Relaxed structures: In0.0625Ga0.9375As/In0.0625Al0.375Ga0.5625As on GaAs(001)

Each layer is strained to the substrate's lattice, and an alloy is one quasirandom cell.

A superlattice of the two layers (Al9As48Ga35In4), relaxed in r2SCAN:
96
Lattice="7.9917 0 0 0 7.9917 0 0 0 34.2515" pbc="T T T"
In 0.002 0.001 0.701
Ga 0.003 3.997 0.719
Ga 3.996 7.99 0.735
Ga 3.996 3.996 0.776
As 2.081 0 2.227
As 5.913 0 2.226
As 1.986 3.996 2.167
As 6.008 3.997 2.165
Ga 2.008 2.01 3.602
Ga 5.985 2.011 3.601
Ga 2.007 5.982 3.602
Ga 5.986 5.982 3.602
As 0 1.996 5.005
As 3.997 2.01 5.019
As 0.001 5.996 5.006
As 3.996 5.982 5.019
Ga 0 0 6.422
Ga 3.996 0 6.421
Ga 0 3.996 6.422
Ga 3.996 3.996 6.421
As 1.997 0 7.839
As 5.995 0 7.839
As 2.011 3.996 7.824
As 5.981 3.996 7.824
Ga 2.011 2.008 9.242
Ga 5.981 2.008 9.242
Ga 2.011 5.985 9.242
Ga 5.981 5.985 9.242
As 0 2.081 10.615
As 0 5.912 10.615
As 3.996 1.985 10.679
As 3.996 6.007 10.679
In -0.001 0.001 12.14
Ga 3.996 0 12.127
Ga 0 3.996 12.109
Ga 3.995 3.996 12.069
As 2.023 3.996 13.506
As 5.968 3.996 13.505
As 2.096 0 13.643
As 5.895 0.001 13.644
Ga 2.04 2.041 14.98
Ga 5.95 2.042 14.982
Ga 2.04 5.952 14.98
Ga 5.95 5.952 14.98
As -0.001 2.094 16.319
As 7.99 5.9 16.317
As 3.994 2.024 16.455
As 3.995 5.968 16.453
In 7.988 0 17.829
Ga 0.001 3.999 17.829
Ga 3.993 7.99 17.848
Ga 3.995 3.998 17.89
As 1.984 3.993 19.284
As 6.008 3.995 19.283
As 2.083 0.004 19.351
As 5.902 0.001 19.354
Al 2.007 2.012 20.728
Al 5.983 2.013 20.722
Ga 2.01 5.98 20.721
Al 5.986 5.979 20.717
As 3.996 2.012 22.142
As 7.99 1.997 22.127
As 3.999 5.98 22.141
As 7.991 5.995 22.126
Al -0.001 3.998 23.543
Al -0.001 7.99 23.543
Ga 3.993 3.998 23.555
Ga 3.993 7.99 23.55
As 1.993 0 24.965
As 5.998 0.001 24.965
As 2.005 3.996 24.953
As 5.985 3.994 24.952
Ga 2.013 2.006 26.375
Al 5.977 2.007 26.372
Ga 2.013 5.985 26.372
Ga 5.98 5.985 26.37
As 7.988 2.082 27.743
As 0 5.914 27.746
As 3.996 1.983 27.81
As 3.996 6.005 27.808
Ga 0.003 3.998 29.238
Ga 3.995 3.996 29.2
In -0.001 0.002 29.274
Ga 3.992 7.988 29.255
As 2.024 3.988 30.64
As 5.97 3.994 30.638
As 5.89 0 30.781
As 2.097 7.989 30.781
Al 2.041 2.035 32.119
Al 5.953 2.039 32.113
Ga 2.047 5.945 32.114
Al 5.958 5.951 32.107
As 0.001 2.1 33.444
As 0.002 5.894 33.446
As 3.998 2.022 33.588
As 4.005 5.967 33.587
